Relaxed point defects in CoSi2 (Fm-3m)

Each is one defect in a periodic cell, named by the atoms that it adds and removes. Nearby atoms may have rearranged, and its site needn't be the most stable one. Unless it was free, the lattice is the bulk crystal's, which may come from another functional.

Te in place of one Co atom (Co19Si40Te), relaxed in r2SCAN:
60
Lattice="-2.6575 5.315 7.9724 7.9724 5.315 2.6575 2.6575 5.315 -7.9724" pbc="T T T"
Si 4.188 6.839 -6.437
Si 6.591 9.302 -3.993
Si 1.333 4.001 -3.95
Si 1.333 6.629 -3.95
Si 3.979 6.643 -3.933
Si 9.094 9.106 -3.785
Co 5.315 7.972 -2.657
Co 7.956 10.63 -2.655
Co 2.651 5.315 -2.65
Si 1.536 9.106 -1.53
Si 6.651 6.643 -1.382
Si 1.329 4.018 -1.314
Si 3.986 3.99 -1.333
Si 1.329 6.612 -1.314
Si 3.986 6.64 -1.333
Si 4.039 9.302 -1.322
Si 6.64 9.305 -1.329
Si 6.64 11.955 -1.329
Te 0 0 0
Co 2.662 2.659 0.004
Co 0 5.315 0
Co 5.313 5.315 -0.016
Co 2.662 7.971 0.004
Co 7.976 7.974 -0.005
Co 5.323 10.63 0.007
Co 7.976 13.286 -0.005
Si 6.442 6.839 1.122
Si 1.314 4.018 1.329
Si 3.95 4.001 1.333
Si 1.314 6.612 1.329
Si 3.95 6.629 1.333
Si 4.023 9.316 1.325
Si 6.658 9.333 1.329
Si 4.023 11.944 1.325
Si 6.658 11.927 1.329
Si 1.53 9.106 1.536
Co -0.004 2.659 2.662
Co 2.65 5.315 2.651
Co -0.004 7.971 2.662
Co 5.31 7.974 2.654
Co 2.66 10.63 2.673
Co 5.31 13.286 2.654
Si 1.333 3.99 3.986
Si 1.333 6.64 3.986
Si 3.933 6.643 3.979
Si 1.322 9.302 4.039
Si 3.986 9.305 3.99
Si 6.644 9.333 3.972
Si 6.644 11.927 3.972
Si 3.986 11.955 3.99
Si 6.437 6.839 4.188
Co 0.016 5.315 5.313
Co 2.657 7.972 5.315
Co 5.322 10.63 5.307
Si -1.122 6.839 6.442
Si 3.993 9.302 6.591
Si 6.64 9.316 6.607
Si 6.64 11.944 6.607
Si 1.382 6.643 6.651
Si 3.785 9.106 9.094

Te in place of one Si atom (Co20Si39Te), relaxed in r2SCAN:
60
Lattice="-2.6575 5.315 7.9724 7.9724 5.315 2.6575 2.6575 5.315 -7.9724" pbc="T T T"
Te 3.986 6.644 -6.644
Si 6.643 9.303 -3.982
Si 9.295 9.296 -3.976
Si 3.985 6.643 -3.863
Co 2.645 5.307 -2.653
Co 5.325 7.977 -2.652
Co 7.967 10.625 -2.648
Si 1.319 3.991 -1.335
Si 4.003 3.999 -1.339
Si 1.328 6.644 -1.331
Si 3.989 6.64 -1.313
Si 6.644 6.642 -1.329
Si 1.335 9.289 -1.342
Si 3.99 9.299 -1.328
Si 6.644 9.301 -1.329
Si 9.297 9.299 -1.329
Si 6.644 11.96 -1.329
Si 9.291 11.955 -1.32
Co 2.697 2.697 -0.035
Co 5.319 5.318 0
Co 2.663 7.965 -0.009
Co 7.963 7.977 -0.005
Co 5.32 10.625 -0.01
Co 7.972 13.285 -0.004
Si 4 3.999 1.335
Si 1.329 4.105 1.329
Si 1.329 6.644 1.329
Si 3.989 6.643 1.328
Si 6.635 6.648 1.318
Si 1.329 9.182 1.329
Si 3.992 9.296 1.319
Si 6.644 9.303 1.325
Si 4.109 11.959 1.33
Si 6.66 11.962 1.325
Co 5.31 7.981 2.645
Co -0.04 2.697 2.693
Co 2.667 5.322 2.663
Co -0.006 7.965 2.667
Co 2.693 10.591 2.697
Co 7.963 10.637 2.652
Co 5.32 13.295 2.67
Si 1.339 3.991 3.992
Si 1.329 6.644 3.989
Si 3.97 6.648 3.989
Si 6.521 6.644 3.985
Si 1.323 9.289 4
Si 3.997 9.288 4.003
Si 6.63 9.314 3.98
Si 3.995 11.962 3.997
Si 6.641 11.958 3.987
Co 0.013 5.307 5.31
Co 2.657 7.97 5.319
Co 5.311 10.632 5.315
Si -1.327 6.643 6.521
Si 1.339 6.64 6.635
Si 3.986 9.301 6.644
Si 6.64 11.955 6.628
Si 6.627 9.314 6.654
Si 3.975 9.288 9.285
Co 5.28 10.591 10.59
